Relaxed structures from a DFT study of interstitial K at the 90° Shockley partial in Si (Fd-3m)

They can include metastable forms and reference structures, such as a clean host or a free molecule. Learned potentials proposed many of the starting structures, and made any amorphous part.

The defect in the dipole's cell (KSi576, charge -1), relaxed in r2SCAN:
577
Lattice="18.8602 -18.9094 0.0129 21.0645 18.9094 -0.0214 0 0 15.3992" pbc="T T T"
Si 19.65 -16.151 0.018
Si 21.837 -15.348 0.019
Si 15.074 -12.998 0.016
Si 21.742 -12.991 0.014
Si 17.294 -12.208 0.017
Si 23.927 -12.159 0.013
Si 10.558 -9.847 0.017
Si 17.253 -9.845 0.014
Si 23.896 -9.817 0.009
Si 19.475 -9.064 0.012
Si 19.491 -6.708 0.013
Si 26.118 -6.69 0.002
Si 8.266 -5.879 0.011
Si 15.063 -5.899 0.007
Si 21.713 -5.923 0.011
Si 28.336 -5.918 0.022
Si 21.791 -3.572 0.013
Si 28.38 -3.564 0.036
Si 15.16 -3.536 0.006
Si 3.688 -2.757 0.02
Si 17.425 -2.762 0.007
Si 24.015 -2.796 0.008
Si 17.729 -0.416 0.014
Si 1.095 0.396 0.029
Si 19.956 0.396 -0.003
Si 20.265 2.741 0.008
Si 34.034 2.702 0.017
Si 7.349 2.792 0.002
Si 13.755 2.889 0.018
Si 22.505 3.55 0.009
Si 36.241 3.546 0.007
Si 15.966 3.597 0.008
Si 16.026 5.934 0.01
Si 22.627 5.905 0.006
Si 29.368 5.925 0.025
Si 18.239 6.702 0.005
Si 24.865 6.69 0.008
Si 31.631 6.668 0
Si 18.258 9.048 0.006
Si 11.646 9.062 -0.009
Si 24.901 9.054 0.005
Si 13.853 9.824 0.026
Si 20.465 9.845 0
Si 27.134 9.838 0.015
Si 20.43 12.201 -0.003
Si 27.111 12.212 0.002
Si 16.03 12.922 -0.01
Si 22.638 12.994 -0.004
Si 22.545 15.353 -0.007
Si 18.119 16.128 -0.011
Si 3.36 -0.397 0.081
Si 7.638 0.429 0.071
Si 29.331 3.568 0.05
Si 13.828 12.158 0.058
Si 30.614 -2.841 0.154
Si 13.354 0.606 0.263
Si 31.312 -0.634 0.694
Si 11.142 0.616 1.256
Si 33.453 -0.634 1.694
Si 11.721 -3.427 1.807
Si 10.588 2.868 1.76
Si 16.336 -16.149 1.945
Si 18.535 -15.346 1.945
Si 18.425 -12.991 1.94
Si 25.029 -12.958 1.923
Si 13.899 -12.255 1.938
Si 20.632 -12.201 1.938
Si 13.89 -9.864 1.931
Si 20.59 -9.847 1.934
Si 27.186 -9.816 1.907
Si 16.126 -9.068 1.94
Si 29.405 -9.092 1.925
Si 9.434 -9.034 1.946
Si 22.797 -9.047 1.936
Si 29.395 -6.77 1.933
Si 16.154 -6.695 1.943
Si 22.812 -6.699 1.934
Si 9.439 -6.634 1.932
Si 18.394 -5.916 1.94
Si 25.027 -5.917 1.927
Si 11.686 -5.824 1.871
Si 18.491 -3.557 1.945
Si 25.1 -3.568 1.931
Si 4.841 -3.532 1.95
Si 33.77 -2.932 1.939
Si 20.73 -2.761 1.939
Si 14.052 -2.706 1.91
Si 20.985 -0.411 1.935
Si 27.532 -0.442 1.902
Si 23.223 0.404 1.91
Si 37.731 0.402 1.92
Si 16.978 2.748 1.939
Si 23.596 2.745 1.93
Si 4.084 2.761 1.934
Si 32.732 3.386 1.925
Si 19.203 3.541 1.937
Si 6.235 3.609 1.905
Si 12.724 3.726 1.923
Si 32.725 5.803 1.922
Si 19.31 5.894 1.931
Si 25.986 5.892 1.93
Si 12.744 6.035 1.931
Si 14.96 6.734 1.935
Si 21.532 6.697 1.932
Si 8.347 6.77 1.862
Si 28.269 9.047 1.945
Si 14.96 9.063 1.946
Si 21.565 9.056 1.929
Si 17.162 9.837 1.932
Si 23.788 9.85 1.929
Si 17.126 12.179 1.931
Si 23.763 12.213 1.925
Si 19.317 12.983 1.924
Si 25.986 13.012 1.928
Si 19.221 15.333 1.917
Si 21.406 16.14 1.917
Si 21.099 18.5 1.928
Si 31.591 -6.008 2.021
Si 27.316 -2.795 1.959
Si 7.065 -2.704 1.957
Si 14.534 -0.381 2.009
Si 4.49 0.415 2.001
Si 16.747 0.396 1.964
Si 30.377 2.66 2.033
Si 25.872 3.524 1.952
Si 28.243 6.657 1.977
Si 31.576 -3.68 2.097
Si 6.803 -0.338 2.107
Si 29.836 0.302 2.362
Si 11.242 -0.344 3.462
Si 34.289 0.344 3.706
Si 9.478 3.685 3.694
Si 26.085 -9.068 3.84
Si 12.774 -9.033 3.847
Si 12.789 -6.636 3.825
Si 10.663 -2.649 3.754
Si 24.262 -0.41 3.83
Si 36.592 -0.421 3.793
Si 1.117 0.404 3.848
Si 26.476 0.384 3.796
Si 33.988 2.707 3.827
Si 13.698 2.778 3.829
Si 36.215 3.531 3.835
Si 9.456 6.01 3.764
Si 27.153 12.259 3.85
Si 22.627 12.985 3.848
Si 22.527 15.341 3.843
Si 18.117 16.139 3.842
Si 19.657 -16.148 3.87
Si 21.841 -15.342 3.871
Si 15.065 -13.013 3.859
Si 21.737 -12.993 3.863
Si 17.288 -12.217 3.861
Si 23.929 -12.194 3.858
Si 10.549 -9.87 3.863
Si 17.256 -9.854 3.86
Si 23.886 -9.851 3.856
Si 19.479 -9.066 3.859
Si 19.504 -6.708 3.858
Si 26.079 -6.741 3.852
Si 28.296 -6.039 3.854
Si 15.044 -5.877 3.865
Si 21.725 -5.91 3.857
Si 8.327 -5.801 3.865
Si 28.309 -3.731 3.865
Si 21.819 -3.558 3.855
Si 34.831 -3.631 3.893
Si 15.116 -3.503 3.872
Si 8.318 -3.388 3.855
Si 3.663 -2.766 3.865
Si 17.4 -2.751 3.871
Si 24.041 -2.762 3.852
Si 3.347 -0.405 3.871
Si 17.704 -0.404 3.932
Si 13.438 0.421 3.9
Si 19.958 0.393 3.892
Si 20.272 2.739 3.862
Si 26.979 2.705 3.882
Si 7.305 2.894 3.856
Si 15.915 3.549 3.86
Si 22.515 3.545 3.858
Si 29.36 5.828 3.917
Si 16.004 5.901 3.86
Si 22.637 5.905 3.853
Si 31.608 6.637 3.855
Si 18.221 6.681 3.855
Si 24.877 6.697 3.854
Si 11.649 6.773 3.851
Si 18.247 9.031 3.853
Si 11.64 9.094 3.858
Si 24.917 9.069 3.851
Si 13.859 9.815 3.878
Si 20.454 9.835 3.854
Si 27.154 9.871 3.862
Si 13.841 12.138 3.911
Si 20.421 12.191 3.85
Si 16.026 12.939 3.867
Si 30.449 -2.877 4.032
Si 29.312 3.428 3.982
Si 7.716 0.605 4.123
Si 29.884 -0.634 4.566
Si 9.918 0.608 5.124
Si 27.659 -0.61 5.532
Si 10.455 2.853 5.627
Si 11.711 -3.438 5.739
Si 33.412 -0.441 5.717
Si 37.715 0.394 5.71
Si 8.361 6.75 5.715
Si 21.118 18.508 5.745
Si 16.305 -16.157 5.786
Si 18.514 -15.358 5.791
Si 18.415 -13 5.79
Si 25.028 -12.943 5.796
Si 13.937 -12.211 5.783
Si 20.623 -12.209 5.789
Si 20.581 -9.855 5.787
Si 13.909 -9.837 5.771
Si 27.192 -9.827 5.76
Si 16.142 -9.056 5.782
Si 22.789 -9.06 5.78
Si 29.399 -9.065 5.794
Si 9.432 -9.046 5.79
Si 16.168 -6.691 5.779
Si 22.801 -6.715 5.783
Si 29.389 -6.742 5.802
Si 9.437 -6.647 5.786
Si 31.597 -6.005 5.846
Si 18.408 -5.914 5.782
Si 25.012 -5.941 5.777
Si 11.679 -5.834 5.763
Si 18.512 -3.559 5.781
Si 25.062 -3.606 5.781
Si 4.827 -3.549 5.781
Si 27.274 -2.896 5.771
Si 20.755 -2.757 5.781
Si 33.7 -2.804 5.784
Si 7.036 -2.708 5.77
Si 14.012 -2.7 5.82
Si 21.049 -0.412 5.794
Si 4.333 0.409 5.819
Si 23.279 0.404 5.779
Si 16.965 2.743 5.788
Si 23.603 2.749 5.784
Si 4.09 2.773 5.782
Si 19.197 3.536 5.783
Si 25.87 3.536 5.786
Si 32.854 3.505 5.784
Si 6.246 3.631 5.8
Si 12.67 3.581 5.754
Si 12.711 5.927 5.761
Si 19.308 5.893 5.779
Si 25.98 5.898 5.782
Si 32.782 5.879 5.775
Si 14.925 6.692 5.785
Si 21.533 6.689 5.778
Si 28.232 6.669 5.812
Si 14.941 9.033 5.8
Si 21.565 9.048 5.776
Si 28.265 9.052 5.789
Si 17.152 9.807 5.779
Si 23.788 9.838 5.777
Si 17.128 12.147 5.778
Si 23.759 12.201 5.77
Si 19.311 12.982 5.773
Si 25.979 12.997 5.772
Si 19.223 15.339 5.769
Si 21.411 16.145 5.769
Si 31.57 -3.683 5.904
Si 6.539 -0.373 5.881
Si 14.262 -0.34 5.949
Si 16.577 0.404 5.851
Si 30.628 2.679 5.889
Si 31.228 0.372 6.183
Si 9.822 -0.371 7.309
Si 26.748 0.339 7.54
Si 10.414 -2.68 7.596
Si 24.428 -0.413 7.645
Si 34.52 0.366 7.599
Si 9.474 3.677 7.587
Si 9.447 5.999 7.641
Si 19.653 -16.15 7.714
Si 21.839 -15.347 7.717
Si 15.071 -12.999 7.713
Si 21.742 -12.991 7.713
Si 17.292 -12.206 7.715
Si 23.927 -12.16 7.712
Si 10.55 -9.865 7.717
Si 17.255 -9.842 7.712
Si 23.895 -9.819 7.708
Si 12.782 -9.054 7.697
Si 19.479 -9.057 7.711
Si 26.103 -9.036 7.686
Si 12.81 -6.672 7.675
Si 19.504 -6.699 7.712
Si 26.115 -6.695 7.701
Si 8.265 -5.881 7.71
Si 15.061 -5.902 7.705
Si 21.728 -5.906 7.709
Si 28.33 -5.929 7.722
Si 28.368 -3.582 7.731
Si 34.806 -3.64 7.686
Si 8.193 -3.508 7.698
Si 15.16 -3.539 7.705
Si 21.826 -3.549 7.71
Si 3.689 -2.756 7.719
Si 17.425 -2.762 7.705
Si 24.057 -2.752 7.702
Si 17.731 -0.416 7.711
Si 36.732 -0.416 7.66
Si 1.105 0.398 7.725
Si 19.961 0.396 7.691
Si 20.272 2.741 7.708
Si 27.021 2.697 7.671
Si 34.017 2.702 7.71
Si 7.349 2.792 7.701
Si 13.752 2.89 7.718
Si 29.327 3.435 7.748
Si 22.518 3.545 7.709
Si 36.228 3.546 7.702
Si 15.962 3.599 7.708
Si 29.366 5.832 7.724
Si 16.025 5.935 7.71
Si 22.631 5.902 7.706
Si 31.609 6.644 7.699
Si 11.653 6.738 7.682
Si 18.237 6.702 7.704
Si 24.871 6.683 7.709
Si 18.258 9.047 7.706
Si 24.903 9.049 7.705
Si 11.645 9.06 7.689
Si 13.852 9.823 7.726
Si 20.464 9.845 7.7
Si 27.136 9.833 7.715
Si 20.431 12.2 7.696
Si 27.111 12.208 7.702
Si 16.022 12.934 7.689
Si 22.638 12.995 7.695
Si 22.547 15.353 7.692
Si 18.105 16.129 7.689
Si 3.366 -0.396 7.778
Si 7.639 0.429 7.77
Si 13.825 12.156 7.76
Si 30.585 -2.852 7.862
Si 13.348 0.608 7.962
Si 31.125 -0.607 8.372
Si 11.139 0.617 8.957
Si 33.343 -0.612 9.357
Si 11.72 -3.428 9.505
Si 10.586 2.869 9.461
Si 16.341 -16.148 9.632
Si 18.538 -15.345 9.639
Si 18.427 -12.989 9.636
Si 25.028 -12.959 9.622
Si 13.898 -12.256 9.636
Si 20.633 -12.199 9.635
Si 13.89 -9.864 9.629
Si 20.592 -9.844 9.632
Si 27.184 -9.818 9.607
Si 16.127 -9.067 9.638
Si 29.405 -9.099 9.625
Si 9.433 -9.038 9.642
Si 22.799 -9.044 9.634
Si 29.394 -6.779 9.63
Si 16.156 -6.693 9.641
Si 22.818 -6.694 9.632
Si 9.438 -6.637 9.63
Si 18.398 -5.913 9.637
Si 25.032 -5.91 9.626
Si 11.685 -5.825 9.569
Si 18.499 -3.553 9.639
Si 25.112 -3.558 9.627
Si 4.842 -3.532 9.648
Si 33.741 -2.904 9.629
Si 20.741 -2.756 9.629
Si 14.05 -2.706 9.608
Si 21.019 -0.407 9.609
Si 27.591 -0.43 9.574
Si 23.276 0.395 9.557
Si 37.741 0.404 9.595
Si 16.976 2.749 9.636
Si 23.626 2.738 9.624
Si 4.085 2.761 9.633
Si 32.734 3.385 9.626
Si 19.201 3.541 9.632
Si 25.917 3.498 9.622
Si 6.236 3.609 9.605
Si 12.722 3.727 9.623
Si 32.724 5.801 9.619
Si 19.31 5.894 9.629
Si 25.996 5.873 9.625
Si 12.743 6.035 9.631
Si 14.959 6.734 9.635
Si 21.532 6.696 9.628
Si 8.346 6.768 9.562
Si 28.273 9.033 9.638
Si 14.959 9.062 9.646
Si 21.565 9.055 9.627
Si 17.161 9.837 9.628
Si 23.788 9.85 9.625
Si 17.126 12.179 9.622
Si 23.764 12.213 9.623
Si 19.316 12.983 9.621
Si 25.986 13.012 9.625
Si 19.221 15.333 9.609
Si 21.406 16.14 9.612
Si 21.105 18.5 9.616
Si 31.587 -6.011 9.723
Si 27.33 -2.787 9.656
Si 7.066 -2.704 9.656
Si 14.53 -0.38 9.705
Si 4.493 0.415 9.699
Si 16.742 0.396 9.657
Si 30.382 2.644 9.731
Si 28.253 6.637 9.66
Si 31.561 -3.684 9.796
Si 6.804 -0.338 9.807
Si 29.787 0.34 10.034
Si 11.241 -0.344 11.163
Si 34.319 0.342 11.335
Si 26.44 0.394 11.419
Si 9.477 3.685 11.396
Si 26.084 -9.069 11.539
Si 12.777 -9.029 11.545
Si 12.79 -6.633 11.523
Si 24.038 -2.763 11.545
Si 10.663 -2.649 11.453
Si 24.238 -0.41 11.516
Si 36.613 -0.42 11.462
Si 1.118 0.404 11.541
Si 34.018 2.705 11.508
Si 13.698 2.778 11.528
Si 22.516 3.542 11.54
Si 36.234 3.535 11.526
Si 22.637 5.904 11.548
Si 9.455 6.01 11.465
Si 24.878 6.695 11.54
Si 18.247 9.03 11.55
Si 24.917 9.068 11.544
Si 20.421 12.19 11.547
Si 27.153 12.259 11.545
Si 22.628 12.985 11.545
Si 22.527 15.341 11.539
Si 18.121 16.138 11.532
Si 19.656 -16.148 11.566
Si 21.841 -15.343 11.569
Si 15.071 -13.009 11.554
Si 21.737 -12.993 11.561
Si 17.293 -12.215 11.559
Si 23.929 -12.195 11.557
Si 10.552 -9.865 11.562
Si 17.258 -9.852 11.558
Si 23.885 -9.852 11.555
Si 19.48 -9.065 11.557
Si 19.503 -6.708 11.556
Si 26.077 -6.741 11.551
Si 28.298 -6.048 11.55
Si 15.046 -5.875 11.563
Si 21.724 -5.911 11.555
Si 8.327 -5.801 11.563
Si 28.313 -3.742 11.555
Si 21.816 -3.558 11.551
Si 34.834 -3.633 11.564
Si 15.117 -3.501 11.569
Si 8.318 -3.387 11.554
Si 3.663 -2.766 11.563
Si 17.402 -2.751 11.564
Si 3.348 -0.405 11.568
Si 17.707 -0.404 11.618
Si 13.438 0.421 11.599
Si 19.962 0.392 11.563
Si 20.273 2.739 11.553
Si 26.99 2.706 11.588
Si 7.303 2.894 11.557
Si 15.915 3.548 11.558
Si 29.365 5.837 11.616
Si 16.004 5.9 11.559
Si 31.615 6.644 11.551
Si 18.221 6.681 11.553
Si 11.649 6.772 11.553
Si 11.64 9.093 11.559
Si 13.86 9.813 11.578
Si 20.454 9.835 11.552
Si 27.154 9.87 11.551
Si 13.842 12.136 11.608
Si 16.028 12.938 11.556
Si 30.444 -2.862 11.732
Si 29.335 3.439 11.677
Si 7.714 0.605 11.824
Si 29.875 -0.614 12.251
Si 9.917 0.608 12.825
Si 27.482 -0.686 13.166
Si 10.456 2.853 13.327
Si 11.712 -3.436 13.438
Si 33.572 -0.483 13.369
Si 37.723 0.395 13.395
Si 8.361 6.751 13.415
Si 21.123 18.508 13.438
Si 16.311 -16.158 13.483
Si 18.517 -15.359 13.491
Si 18.414 -13.002 13.489
Si 25.027 -12.943 13.496
Si 13.957 -12.194 13.482
Si 20.622 -12.212 13.488
Si 20.577 -9.859 13.486
Si 13.917 -9.823 13.47
Si 27.193 -9.825 13.46
Si 22.784 -9.068 13.48
Si 29.4 -9.063 13.495
Si 9.434 -9.04 13.487
Si 16.148 -9.049 13.481
Si 16.169 -6.686 13.478
Si 22.789 -6.726 13.483
Si 29.393 -6.739 13.502
Si 9.439 -6.643 13.485
Si 24.998 -5.959 13.477
Si 31.602 -6.001 13.542
Si 18.406 -5.914 13.48
Si 11.681 -5.831 13.462
Si 18.506 -3.559 13.478
Si 25.031 -3.628 13.48
Si 4.826 -3.549 13.48
Si 27.249 -2.96 13.465
Si 20.745 -2.762 13.476
Si 33.73 -2.843 13.475
Si 7.035 -2.708 13.47
Si 14.014 -2.699 13.519
Si 21.014 -0.414 13.479
Si 4.329 0.409 13.52
Si 16.585 0.402 13.545
Si 23.227 0.411 13.451
Si 16.967 2.742 13.485
Si 4.088 2.773 13.482
Si 23.579 2.753 13.478
Si 19.199 3.534 13.477
Si 32.936 3.544 13.473
Si 6.244 3.631 13.501
Si 12.671 3.58 13.455
Si 25.835 3.554 13.461
Si 12.712 5.926 13.462
Si 19.308 5.892 13.477
Si 25.972 5.912 13.476
Si 32.805 5.91 13.47
Si 14.926 6.691 13.485
Si 21.533 6.688 13.474
Si 28.223 6.691 13.497
Si 14.943 9.032 13.5
Si 21.565 9.048 13.474
Si 28.262 9.069 13.482
Si 17.154 9.806 13.476
Si 23.788 9.838 13.472
Si 17.13 12.147 13.47
Si 23.758 12.201 13.468
Si 19.313 12.982 13.47
Si 25.978 12.997 13.47
Si 19.226 15.339 13.463
Si 21.413 16.144 13.465
Si 31.58 -3.676 13.591
Si 6.537 -0.373 13.582
Si 14.268 -0.34 13.646
Si 30.731 2.756 13.559
Si 31.454 0.356 13.769
Si 9.822 -0.371 15.01
K 29.096 0.779 15.007
Si 10.415 -2.68 15.296
Si 26.452 0.3 15.274
Si 34.569 0.368 15.301
Si 9.474 3.677 15.287
Si 9.448 6 15.341
Si 12.789 -9.044 15.398
Si 26.105 -9.033 15.386
Si 12.813 -6.664 15.375
Si 34.827 -3.656 15.388
Si 8.193 -3.507 15.398
Si 24.232 -0.453 15.368
Si 36.769 -0.414 15.36
Si 26.91 2.742 15.381
Si 11.654 6.739 15.383
